Relaxed structures from a DFT study of an N vacancy near the interface of Si3N4 on the polar faces of Al0.25Ga0.75N

They can include metastable forms and reference structures, such as a clean host or a free molecule. Learned potentials proposed many of the starting structures, and made any amorphous part.

A periodic cell (Al20Ga55H21N145Si50, charge -2, net moment 1 μB), relaxed in r2SCAN:
291
Lattice="11.4786 0 0 -0.4415 11.4701 0 -0.3003 -0.2072 23.7841" pbc="T T T"
H 7.272 10.41 0.115
N 0.03 6.52 0.567
N 9.173 4.333 0.705
N 7.032 1.942 0.849
N 3.866 2.603 0.78
N 0.774 3.411 0.832
N 6.066 4.944 0.762
N 10.143 1.162 0.886
N 3.112 5.726 0.948
N 5.279 7.968 0.93
N 2.143 8.846 0.853
N 10.571 9.626 0.887
N 4.487 11.088 0.853
N 1.679 0.358 1.039
N 8.313 7.297 0.952
N 7.516 10.37 1.121
Ga 8.783 2.416 1.334
Ga 1.806 6.991 1.335
Ga 10.145 7.792 1.342
Ga 3.434 0.793 1.431
Al 0.393 1.589 1.416
Ga 5.696 3.108 1.405
Ga 2.596 3.995 1.399
Ga 10.966 4.763 1.397
Ga 7.832 5.5 1.435
Al 4.77 6.218 1.439
Ga 3.95 9.311 1.411
Al 0.86 10.122 1.428
Ga 6.622 0.256 1.543
Ga 7.004 8.582 1.547
Al 9.271 10.929 1.455
N 0.392 1.706 3.345
N 10.976 4.778 3.317
N 10.114 7.779 3.31
N 0.871 10.012 3.349
N 3.524 0.901 3.397
N 8.78 2.486 3.361
N 5.663 3.273 3.371
N 2.592 3.994 3.374
N 7.825 5.495 3.371
N 4.832 6.276 3.369
N 1.748 7.055 3.356
N 3.915 9.279 3.4
N 9.245 10.855 3.361
N 6.569 0.175 3.478
N 6.957 8.561 3.473
Ga 1.713 0.389 3.899
Al 3.05 5.769 3.882
Ga 10.11 1.198 3.95
Ga 7.006 1.989 3.984
Ga 3.909 2.701 3.98
Ga 0.827 3.467 3.965
Ga 9.208 4.25 3.97
Al 6.09 5.009 3.967
Ga -0.018 6.547 3.968
Ga 8.335 7.29 3.965
Al 5.219 8.036 3.989
Al 2.165 8.802 3.966
Ga 10.57 9.578 3.959
Ga 7.473 10.37 4.012
Ga 4.366 11.086 4.029
N 3.002 5.798 5.826
N 1.706 0.419 5.894
N 10.1 1.194 5.923
N 3.898 2.717 5.931
N 0.783 3.515 5.927
N 9.257 4.277 5.927
N 6.109 5.006 5.859
N -0.027 6.516 5.93
N 8.338 7.318 5.911
N 5.196 8.089 5.883
N 2.177 8.806 5.883
N 10.547 9.602 5.91
N 6.985 1.933 5.953
N 7.425 10.411 5.965
N 4.375 11.091 5.993
Al 6.549 0.178 6.532
Ga 3.461 0.926 6.544
Ga 0.393 1.702 6.535
Ga 8.769 2.471 6.515
Ga 5.664 3.231 6.538
Ga 2.573 4.016 6.508
Al 10.988 4.769 6.516
Ga 7.873 5.526 6.495
Ga 4.772 6.284 6.488
Al 1.723 7.052 6.455
Ga 10.114 7.825 6.518
Ga 6.98 8.599 6.494
Al 3.901 9.33 6.498
Ga 0.844 10.104 6.525
Ga 9.22 10.879 6.537
N 1.713 7.059 8.346
N 6.535 0.194 8.441
N 10.985 4.766 8.414
N 7.816 5.533 8.434
N 6.947 8.598 8.442
N 3.926 9.309 8.389
N 3.425 0.983 8.512
N 0.413 1.685 8.512
N 8.755 2.485 8.465
N 5.623 3.267 8.5
N 2.607 3.983 8.475
N 4.821 6.292 8.456
N 10.092 7.876 8.461
N 0.842 10.166 8.5
N 9.208 10.891 8.494
Ga 9.192 4.297 9.02
Al 6.099 5.017 9.041
Ga -0.053 6.578 9.002
Ga 8.306 7.335 9.015
Al 5.222 8.069 8.993
Ga 2.152 8.825 9.046
Ga 4.307 11.116 9.044
Al 1.713 0.439 9.122
Ga 10.088 1.214 9.088
Ga 6.976 1.979 9.08
Al 3.891 2.736 9.091
Ga 0.835 3.498 9.114
Ga 3.015 5.793 9.056
Ga 7.423 10.383 9.068
Ga 10.551 9.659 9.151
N 9.177 4.316 10.944
N 6.113 5.002 10.937
N -0.057 6.633 10.923
N 8.32 7.37 10.928
N 5.209 8.086 10.87
N 1.67 0.458 11.026
N 10.06 1.284 11.036
N 3.889 2.76 10.992
N 2.95 5.841 11.001
N 2.171 8.778 10.99
N 7.42 10.4 11.036
N 4.261 11.048 10.99
N 7.03 1.979 11.056
N 0.802 3.495 11.12
N 10.535 9.728 11.162
Ga 10.948 4.864 11.522
Ga 4.768 6.293 11.517
Al 3.909 9.263 11.525
Ga 6.462 0.162 11.58
Al 0.347 1.699 11.62
Al 8.783 2.576 11.551
Ga 5.656 3.23 11.602
Ga 7.841 5.615 11.593
Al 1.634 7.064 11.602
Ga 10.067 7.891 11.612
Ga 6.963 8.59 11.559
Ga 3.449 0.953 11.687
Ga 0.922 10.113 11.733
Ga 9.13 11.006 11.713
Ga 2.59 4.064 11.75
H 3.633 1.108 13.247
H 0.241 1.505 13.196
N 8.976 2.949 13.347
N 6.154 0.073 13.428
N 10.765 5.234 13.448
N 4.999 6.184 13.407
N 4.049 8.739 13.445
N 8.038 5.763 13.521
N 1.325 7.187 13.461
N 9.922 7.835 13.518
N 6.946 8.321 13.457
N 1.594 9.895 13.55
N 2.931 4.369 13.614
N 5.598 3.206 13.72
N 9.073 -0.035 13.796
H 4.217 9.679 13.84
H 6.565 3.516 13.886
H -0.036 4.575 13.873
Si 9.141 4.567 13.934
Si 8.324 7.425 14.048
Si 5.441 7.69 14.046
Si -0.256 6.879 14.118
Si 2.346 8.395 14.119
Si 4.528 4.75 14.16
H 0.489 2.7 14.271
H 9.365 10.909 14.298
Si 5.742 1.44 14.438
Si 8.938 1.72 14.522
Si 7.002 11.198 14.509
Si 1.179 10.702 14.939
N 0.572 3.453 14.963
N 7.368 1.425 15.134
Si 2.168 4.003 15.093
N 1.599 0.91 15.252
N 3.404 2.872 15.648
N 9.212 4.268 15.595
N -0.434 10.519 15.585
N 4.752 0.668 15.729
N 10.219 1.801 15.661
N 5.551 7.777 15.761
N 8.335 7.851 15.764
N 2.689 8.157 15.805
N 4.671 5.003 15.871
N -0.412 6.846 15.877
N 6.622 10.277 15.873
Si 3.086 1.294 16.018
Si 10.659 3.446 16.017
Si 0.009 0.75 16.06
H 9.025 5.04 16.224
N 1.922 5.317 16.264
Si 6.918 8.64 16.399
Si 2.448 9.719 16.596
H 6.699 2.407 16.704
Si 4.623 3.503 16.698
Si 9.741 7.627 16.737
Si 4.183 8.032 16.747
Si 5.241 10.992 16.766
Si 3.415 5.447 17.044
Si 0.486 5.846 17.06
N 4.106 9.749 17.115
N 5.968 2.734 17.347
Si -0.271 10.206 17.285
N 11.086 4.251 17.447
N -0.158 0.394 17.75
N 2.647 1.381 17.655
H 6.837 6.109 17.697
N 10.123 9 17.699
N 3.939 6.764 17.94
N 1.335 9.938 17.856
N 3.612 4.017 18.017
N 9.421 6.481 17.965
H 2.159 0.599 18.064
N 6.818 8.868 18.119
N 6.533 0.225 18.188
N 0.623 6.87 18.53
Si 2.881 2.662 18.73
Si 7.935 6.094 18.681
Si 5.984 1.751 18.77
N 9.572 2.282 18.822
Si 10.045 3.942 18.861
Si 7.125 10.454 18.93
Si 10.314 0.75 19.117
H 8.642 2.272 19.236
N 8.807 10.809 19.213
N 8.393 4.552 19.258
Si 10.584 6.554 19.293
Si 9.834 9.33 19.374
N 4.281 1.939 19.63
Si 1.428 10.078 19.587
Si 4.225 6.143 19.652
Si 6.366 8.187 19.759
N 1.625 2.976 19.852
N 11.006 4.949 19.899
N 4.15 10.513 19.945
N 5.396 4.795 20.004
Si 1.574 7.177 20.048
N -0.218 9.97 20.03
N 7.425 6.879 20.146
N 2.275 8.69 20.102
N 2.189 0.209 20.248
N 6.62 2.546 20.155
N 2.542 5.747 20.181
N 4.813 7.67 20.222
N 9.812 7.814 20.192
Si 7.123 4.206 20.324
N 6.715 9.726 20.403
Si 3.883 0.355 20.547
Si 1.193 4.557 20.488
Si 5.021 3.194 20.6
N 11.04 1.012 20.715
H -0.427 10.679 20.731
Si 1.208 1.492 20.808
Si 3.847 9.069 20.761
Si 8.656 7.348 21.383
N 0.569 7.211 21.528
H 0.165 8.144 21.537
Si 7.298 10.097 21.962
N 8.556 0.243 22.067
N 7.298 4.327 22.07
N 4.171 0.714 22.215
N 4.522 3.431 22.202
N 0.758 4.676 22.19
N 9.503 5.931 22.222
Si 10.057 1.159 22.275
N 8.19 8.656 22.339
N 1.71 2.123 22.351
N 10.084 2.962 22.385
H 5.266 5.993 22.38
N 3.883 9.242 22.433
H 7.838 0.799 22.545
Si -0.231 6.072 22.55
Si 8.928 4.309 22.715
Si 3.457 2.165 22.846
Si 5.696 4.651 22.8
Si 0.367 3.163 22.885
Si 4.552 10.708 22.874
H 2.001 8.681 23.62
H 7.958 7.31 23.729
H 4.91 7.901 23.691
H 10.163 9.441 23.651

A periodic cell (Al20Ga55H21N145Si50, charge -2, net moment 1 μB), relaxed in r2SCAN:
291
Lattice="11.4786 0 0 -0.4415 11.4701 0 -0.3003 -0.2072 23.7841" pbc="T T T"
N 0.045 6.492 0.616
N 9.226 4.332 0.669
N 6.069 4.994 0.743
N 7.027 1.948 0.803
N 3.905 2.636 0.78
N 0.827 3.376 0.898
N 3.113 5.744 0.945
N 8.31 7.308 0.907
N 5.242 8.002 0.931
N 2.118 8.842 0.877
N 10.558 9.621 0.887
N 7.489 10.363 0.904
N 4.353 11.107 0.892
N 1.654 0.367 1.013
N 10.139 1.172 0.994
Ga 8.777 2.409 1.323
Ga 10.157 7.784 1.345
Ga 6.609 0.247 1.431
Ga 5.724 3.152 1.379
Ga 2.626 4.018 1.429
Ga 11.004 4.738 1.406
Ga 7.832 5.494 1.43
Al 4.771 6.23 1.442
Ga 1.799 6.981 1.378
Al 0.832 10.133 1.44
Al 9.253 10.93 1.426
Ga 3.357 0.894 1.5
Al 0.369 1.582 1.484
Ga 6.989 8.596 1.496
Ga 3.903 9.289 1.494
N 8.76 2.497 3.349
N 10.977 4.765 3.323
N 10.105 7.772 3.304
N 9.205 10.835 3.333
N 6.558 0.157 3.378
N 3.502 0.922 3.428
N 0.398 1.697 3.391
N 5.666 3.28 3.353
N 2.599 4.007 3.394
N 7.827 5.499 3.354
N 4.828 6.285 3.371
N 1.742 7.057 3.379
N 6.948 8.568 3.417
N 3.897 9.283 3.43
N 0.858 10.022 3.356
Ga 10.087 1.191 3.922
Al 3.051 5.778 3.912
Ga 1.7 0.385 3.961
Ga 6.993 1.976 3.955
Ga 3.917 2.724 4.001
Ga 0.832 3.468 3.988
Ga 9.205 4.248 3.975
Al 6.09 5.012 3.964
Ga -0.03 6.538 3.979
Ga 8.325 7.297 3.957
Al 5.219 8.036 3.993
Al 2.14 8.805 3.995
Ga 10.546 9.578 3.954
Ga 7.449 10.369 4.003
Ga 4.365 11.102 4.023
N 2.998 5.804 5.84
N 1.7 0.417 5.923
N 10.085 1.192 5.901
N 6.971 1.923 5.925
N 3.896 2.724 5.94
N 0.779 3.521 5.938
N 9.248 4.28 5.924
N 6.105 5.009 5.852
N -0.038 6.519 5.932
N 8.323 7.325 5.897
N 5.194 8.094 5.878
N 2.165 8.81 5.895
N 10.533 9.605 5.9
N 7.406 10.414 5.945
N 4.373 11.097 5.977
Al 6.54 0.181 6.541
Ga 0.373 1.707 6.538
Ga 8.756 2.468 6.506
Ga 5.666 3.232 6.542
Ga 2.568 4.02 6.529
Al 10.979 4.772 6.527
Ga 7.865 5.531 6.499
Ga 4.77 6.288 6.501
Al 1.713 7.053 6.47
Ga 10.101 7.828 6.522
Ga 6.972 8.605 6.505
Al 3.895 9.336 6.501
Ga 0.826 10.101 6.545
Ga 9.204 10.884 6.534
Ga 3.461 0.932 6.557
N 6.528 0.198 8.439
N 10.976 4.773 8.417
N 7.807 5.54 8.432
N 1.703 7.06 8.352
N 6.939 8.603 8.443
N 3.92 9.316 8.385
N 3.422 0.985 8.51
N 0.399 1.691 8.504
N 8.743 2.489 8.451
N 5.621 3.272 8.496
N 2.601 3.986 8.485
N 4.814 6.298 8.46
N 10.079 7.879 8.459
N 0.828 10.166 8.504
N 9.193 10.894 8.484
Ga 9.182 4.301 9.022
Ga -0.063 6.585 9.018
Ga 8.296 7.339 9.03
Al 5.214 8.076 9.005
Al 1.703 0.446 9.116
Ga 10.075 1.217 9.087
Ga 6.971 1.983 9.09
Al 3.888 2.738 9.101
Ga 0.825 3.502 9.124
Al 6.09 5.022 9.052
Ga 3.006 5.799 9.075
Ga 2.146 8.826 9.054
Ga 7.414 10.387 9.085
Ga 4.302 11.12 9.061
Ga 10.533 9.661 9.161
N 9.169 4.323 10.941
N 6.101 5.007 10.942
N -0.067 6.644 10.934
N 8.308 7.375 10.939
N 5.2 8.094 10.876
N 1.659 0.472 11.004
N 10.048 1.288 11.026
N 3.888 2.758 10.992
N 2.938 5.846 11.014
N 2.166 8.781 10.985
N 7.411 10.403 11.044
N 4.257 11.055 10.998
N 7.028 1.983 11.055
N 0.793 3.5 11.12
N 10.516 9.731 11.158
Ga 10.941 4.871 11.531
Ga 4.758 6.304 11.534
Al 3.898 9.27 11.54
Ga 6.457 0.168 11.602
Al 0.336 1.701 11.615
Al 8.78 2.584 11.552
Ga 5.652 3.229 11.616
Ga 7.83 5.617 11.604
Al 1.623 7.076 11.627
Ga 10.053 7.899 11.636
Ga 6.95 8.594 11.582
Ga 3.432 0.953 11.701
Ga 0.909 10.128 11.711
Ga 9.121 11.015 11.732
Ga 2.588 4.058 11.759
H 0.219 1.481 13.184
H 3.578 1.089 13.254
N 8.996 2.96 13.342
N 6.177 0.092 13.449
N 10.763 5.245 13.449
N 4.985 6.202 13.418
N 4.032 8.768 13.447
N 8.025 5.756 13.528
N 1.305 7.223 13.482
N 9.896 7.836 13.541
N 6.929 8.324 13.478
N 1.558 9.942 13.506
N 2.953 4.333 13.61
N 5.628 3.213 13.709
N 9.091 -0.029 13.785
H 4.208 9.705 13.843
H 6.591 3.539 13.87
H -0.033 4.583 13.874
Si 9.145 4.576 13.941
Si 4.54 4.746 14.149
Si -0.271 6.886 14.135
Si 8.298 7.418 14.072
Si 5.413 7.709 14.075
Si 2.307 8.462 14.138
H 0.493 2.667 14.273
H 9.384 10.916 14.299
Si 5.788 1.462 14.476
Si 8.959 1.729 14.511
Si 7.029 11.199 14.525
N 0.575 3.456 14.924
Si 1.063 10.693 14.91
Si 2.2 3.924 15.09
N 7.415 1.433 15.151
N 1.488 0.901 15.285
N -0.586 10.505 15.521
N 3.399 2.741 15.629
N 9.23 4.277 15.601
N 10.191 1.824 15.698
N 4.867 0.716 15.778
N 4.679 4.946 15.849
N 5.522 7.794 15.794
N 8.297 7.801 15.8
N 2.683 8.28 15.801
N -0.44 6.808 15.895
N 6.683 10.274 15.903
Si 10.689 3.458 15.998
Si -0.065 0.718 16.06
Si 3.06 1.119 16.069
N 1.956 5.305 16.212
H 9.022 5.027 16.251
Si 6.902 8.628 16.443
Si 2.489 9.934 16.532
H 6.716 2.437 16.715
Si 4.602 3.433 16.665
Si 9.685 7.527 16.774
Si 4.125 8.086 16.761
Si 5.291 11.007 16.766
Si 3.449 5.445 17.015
Si 0.543 5.833 17.026
N 4.152 9.785 17.145
Si -0.274 10.12 17.184
N 5.999 2.765 17.372
N -0.353 4.229 17.443
N 11.218 0.259 17.731
N 2.558 1.428 17.691
N 10.114 8.944 17.687
N 1.328 9.96 17.818
H 6.756 6.031 17.926
N 3.873 6.794 17.925
H 8.973 2.129 18.041
N 3.6 4.008 17.951
N 9.329 6.382 18.003
H 2.057 0.669 18.116
N 6.614 0.25 18.205
N 6.833 8.883 18.193
N 0.631 6.844 18.497
Si 2.924 2.697 18.725
Si 6.036 1.78 18.783
N 9.634 2.186 18.817
Si 10.114 3.882 18.875
Si 7.872 5.947 18.879
Si 7.059 10.436 18.974
Si 10.414 0.689 19.162
Si 10.608 6.428 19.199
N 8.481 4.431 19.361
Si 9.978 9.214 19.36
Si 1.474 10.128 19.527
N 8.843 10.691 19.521
N 4.359 2.003 19.615
Si 4.159 6.195 19.642
N 1.732 3.016 19.906
N -0.413 4.892 19.908
Si 6.418 8.21 19.87
N 4.195 10.551 19.902
N 5.197 4.939 19.969
N -0.169 10.035 20.004
Si 1.523 7.21 20.083
N 10.023 7.709 20.136
N 2.262 8.724 20.114
N 6.639 2.487 20.224
N 2.479 5.801 20.225
N 4.823 7.734 20.212
N 2.266 0.23 20.254
N 7.534 6.978 20.271
Si 3.97 0.433 20.463
Si 5.133 3.398 20.526
Si 1.232 4.561 20.527
N 6.75 9.802 20.553
N 11.152 1.173 20.676
Si 7.856 3.544 20.702
Si 3.864 9.11 20.682
Si 1.343 1.544 20.808
H -0.334 10.408 20.93
Si 8.87 7.395 21.343
Si 8.225 10.272 21.32
N 9.18 3.112 21.738
N 0.639 7.192 21.658
H 0.172 8.093 21.716
N 8.909 0.367 22.027
Si 10.126 1.698 22.005
N 7.194 4.509 22.079
N 8.786 8.91 22.122
N 4.216 0.762 22.189
N 4.6 3.466 22.176
N 0.675 4.545 22.232
N 9.531 6.018 22.287
N 1.888 2.096 22.369
N 3.897 9.27 22.395
H 5.062 6.113 22.463
H 8.154 0.655 22.649
Si -0.197 6.018 22.61
Si 8.774 4.485 22.735
Si 5.628 4.783 22.737
Si 3.567 2.257 22.831
Si 0.518 2.97 22.959
Si 3.933 10.767 22.981
H 1.94 8.619 23.643
H 10.12 9.403 23.646
H 7.986 7.167 23.676
H 4.847 7.919 23.696
H 7.214 10.053 23.673

A periodic cell (Al20Ga55H21N145Si50, charge -2, net moment 1 μB), relaxed in r2SCAN:
291
Lattice="11.4786 0 0 -0.4415 11.4701 0 -0.3003 -0.2072 23.7841" pbc="T T T"
H 7.301 10.453 0.035
N 10.224 1.216 0.478
N 0.065 6.648 0.51
N 9.201 4.436 0.671
N 7.039 2.024 0.814
N 3.848 2.725 0.834
N 0.767 3.538 0.828
N 6.112 5.052 0.769
N 10.602 9.713 0.83
N 8.335 7.406 0.915
N 5.269 8.085 0.914
N 1.68 0.447 1.013
N 3.123 5.825 0.956
N 2.149 8.932 1.009
N 7.515 10.468 1.024
N 4.441 11.193 0.973
Ga 8.788 2.534 1.239
Ga 1.844 7.14 1.316
Ga 10.185 7.887 1.311
Al 9.296 10.989 1.32
Al 0.436 1.697 1.359
Ga 5.705 3.212 1.391
Ga 2.6 4.12 1.438
Ga 10.988 4.913 1.376
Ga 7.861 5.605 1.428
Al 4.782 6.312 1.437
Al 0.917 10.181 1.419
Ga 6.619 0.339 1.516
Ga 3.403 0.92 1.494
Ga 7.006 8.675 1.521
Ga 3.876 9.373 1.491
N 9.252 10.961 3.245
N 0.368 1.789 3.281
N 8.818 2.543 3.263
N 10.982 4.869 3.298
N 10.127 7.865 3.284
N 3.513 0.985 3.439
N 5.681 3.344 3.362
N 2.596 4.07 3.399
N 7.847 5.57 3.359
N 4.848 6.354 3.369
N 1.751 7.102 3.401
N 6.978 8.639 3.444
N 0.856 10.128 3.373
N 6.584 0.247 3.45
N 3.951 9.354 3.467
Ga 1.694 0.472 3.918
Ga 10.117 1.264 3.942
Ga 7.028 2.056 3.948
Ga 9.228 4.314 3.936
Al 3.057 5.849 3.903
Al 2.16 8.875 3.918
Ga 10.569 9.671 3.93
Ga 3.921 2.781 3.994
Ga 0.822 3.547 3.952
Al 6.106 5.082 3.958
Ga -0.005 6.63 3.977
Ga 8.358 7.367 3.955
Al 5.242 8.107 4.006
Ga 7.491 10.45 3.981
Ga 4.377 11.162 4.039
N 3.019 5.851 5.846
N 1.704 0.483 5.905
N 10.109 1.241 5.902
N 7.005 1.983 5.921
N 3.911 2.772 5.941
N 0.787 3.561 5.917
N 9.268 4.315 5.896
N 6.124 5.056 5.851
N -0.025 6.569 5.941
N 8.351 7.372 5.903
N 5.215 8.136 5.896
N 2.177 8.867 5.874
N 10.543 9.662 5.89
N 7.442 10.464 5.938
N 4.386 11.149 6.003
Al 6.563 0.227 6.524
Ga 8.778 2.516 6.509
Ga 5.682 3.278 6.529
Ga 2.581 4.068 6.513
Al 10.995 4.817 6.511
Ga 7.888 5.572 6.48
Ga 4.788 6.331 6.501
Al 1.735 7.113 6.454
Ga 10.126 7.884 6.52
Ga 6.993 8.652 6.496
Al 3.901 9.376 6.492
Ga 0.851 10.152 6.52
Ga 9.228 10.926 6.543
Ga 3.466 0.978 6.551
Ga 0.398 1.754 6.551
N 6.546 0.22 8.432
N 10.996 4.794 8.41
N 7.831 5.557 8.421
N 1.73 7.101 8.359
N 6.951 8.628 8.444
N 3.926 9.332 8.394
N 3.427 1.008 8.522
N 0.421 1.706 8.528
N 8.764 2.507 8.454
N 5.636 3.29 8.49
N 2.613 4.01 8.479
N 4.832 6.317 8.466
N 10.11 7.915 8.467
N 0.851 10.196 8.51
N 9.219 10.919 8.496
Ga 9.203 4.317 9.014
Al 6.11 5.037 9.037
Ga -0.033 6.608 9.005
Ga 8.319 7.362 9
Al 5.223 8.093 9.007
Ga 4.312 11.135 9.042
Ga 10.093 1.238 9.101
Ga 6.984 2.001 9.08
Al 3.901 2.761 9.09
Ga 0.844 3.52 9.12
Ga 3.022 5.821 9.068
Ga 2.158 8.861 9.087
Ga 7.433 10.41 9.073
Al 1.723 0.455 9.153
Ga 10.568 9.696 9.177
N 9.188 4.306 10.936
N 6.123 4.997 10.928
N -0.026 6.637 10.93
N 8.337 7.376 10.908
N 5.202 8.082 10.894
N 10.063 1.288 11.046
N 3.899 2.762 10.99
N 2.955 5.838 11.018
N 7.426 10.403 11.034
N 4.257 11.043 10.986
N 1.687 0.451 11.081
N 7.033 1.974 11.052
N 0.809 3.488 11.119
N 2.173 8.801 11.058
N 10.555 9.75 11.2
Ga 10.959 4.861 11.508
Ga 4.774 6.268 11.533
Ga 6.972 8.587 11.544
Ga 6.458 0.158 11.574
Al 0.347 1.698 11.638
Al 8.779 2.571 11.558
Ga 5.666 3.226 11.62
Ga 7.854 5.614 11.562
Ga 10.09 7.896 11.587
Al 3.92 9.262 11.587
Ga 3.476 0.964 11.69
Al 1.659 7.068 11.653
Ga 2.593 4.053 11.762
Ga 9.124 11.016 11.75
Ga 0.941 10.112 11.856
H 0.222 1.48 13.211
H 3.737 1.12 13.273
N 6.07 -0.023 13.4
N 8.923 2.927 13.362
N 10.771 5.184 13.428
N 4.978 6.093 13.428
N 6.952 8.258 13.422
N 8.051 5.75 13.474
N 1.366 7.146 13.518
N 9.964 7.799 13.476
N 4.039 8.68 13.525
N 2.924 4.252 13.633
N 5.553 3.127 13.704
N 8.999 -0.027 13.783
N 1.561 9.828 13.787
H 6.522 3.377 13.937
H -0.041 4.516 13.854
Si 9.125 4.548 13.913
H 4.244 9.61 13.929
Si 8.364 7.395 13.986
Si 5.462 7.6 14.024
Si -0.238 6.822 14.093
Si 4.524 4.64 14.187
H 0.408 2.619 14.263
Si 2.363 8.331 14.289
H 9.303 10.956 14.342
Si 5.567 1.313 14.422
Si 8.811 1.699 14.537
Si 6.931 11.155 14.47
N 0.516 3.363 14.965
N 7.232 1.363 15.11
Si 2.141 3.861 15.095
Si 0.871 10.593 15.084
N 1.502 0.793 15.369
N 10.646 10.633 15.49
N 9.169 4.294 15.577
N 10.063 1.811 15.734
N 3.345 2.706 15.681
N 5.655 7.625 15.731
N 8.418 7.818 15.687
N 4.634 0.442 15.753
N -0.421 6.75 15.832
N 6.555 10.14 15.76
N 4.668 4.813 15.908
Si 10.583 3.427 16.001
N 2.783 8.018 15.959
Si -0.135 0.783 16.119
Si 2.998 1.153 16.144
H 9.009 5.079 16.196
N 1.906 5.209 16.216
Si 6.997 8.553 16.295
Si 9.767 7.544 16.71
Si 4.336 7.885 16.732
N 1.252 9.991 16.707
H 6.443 2.089 16.829
Si 4.522 3.325 16.805
Si 5.236 10.833 16.762
Si 3.396 5.352 17.025
Si 0.455 5.708 16.979
Si -0.395 10.172 17.123
N 11.036 4.167 17.44
Si 2.465 9.114 17.414
N 4.209 9.544 17.356
N 5.744 2.405 17.51
H 6.782 6.016 17.674
N 10.23 8.889 17.71
N -0.19 0.291 17.82
N 2.613 1.325 17.799
N 9.37 6.401 17.907
N 4.003 6.65 17.906
N 6.851 0.107 17.97
N 3.475 3.958 18.024
N 7.017 8.724 18.006
H 2.132 0.558 18.247
N 0.561 6.694 18.396
H 8.733 2.094 18.473
Si 7.901 5.977 18.629
Si 7.302 10.318 18.715
Si 2.649 2.709 18.812
Si 5.992 1.339 18.933
Si 10.031 3.847 18.895
N 9.619 2.164 18.967
N 2.056 8.758 19.085
N 8.331 4.408 19.168
Si 10.538 6.481 19.204
Si 10.336 0.632 19.264
N 8.898 10.643 19.311
Si 10.022 9.263 19.402
Si 4.252 6.19 19.639
Si 6.387 8.059 19.604
N 5.023 0.116 19.718
Si 1.589 7.213 19.737
N 1.225 2.982 19.785
N 10.891 4.943 19.91
N 5.402 4.834 19.995
N 3.699 2.337 20.09
N 2.516 5.775 20.068
N 7.478 6.832 20.084
N 4.846 7.724 20.131
N 9.858 7.753 20.123
N 6.411 2.478 20.196
N 6.534 9.733 20.156
N -0.104 9.928 20.177
Si 7.084 4.064 20.278
N 2.14 0.265 20.352
Si 1.09 4.614 20.438
Si 1.67 9.962 20.398
Si 4.892 3.321 20.629
Si 4.719 9.984 20.584
Si 3.762 0.715 20.651
H -0.446 10.648 20.819
Si 1.118 1.547 20.896
N 10.966 0.908 20.988
N 0.666 7.323 21.324
Si 8.67 7.359 21.291
H 0.175 8.215 21.304
Si 7.211 10.082 21.759
N 8.369 0.271 22.005
N 7.35 4.317 22.024
N 8.162 8.731 22.134
N 0.759 4.814 22.157
N 9.542 6.03 22.196
H 7.564 0.815 22.337
N 4.043 0.861 22.348
N 4.553 3.585 22.298
N 5.53 10.24 22.279
Si 9.806 1.247 22.359
N 1.653 2.271 22.384
N 10.103 3.028 22.372
H 5.444 6.107 22.366
Si -0.16 6.243 22.472
Si 8.963 4.408 22.672
Si 5.771 4.736 22.799
H 3.072 9.79 22.848
Si 3.42 2.365 22.894
Si 0.37 3.339 22.885
Si 4.101 10.823 23.023
H 10.299 9.497 23.59
H 7.974 7.357 23.686
H 4.967 7.942 23.676
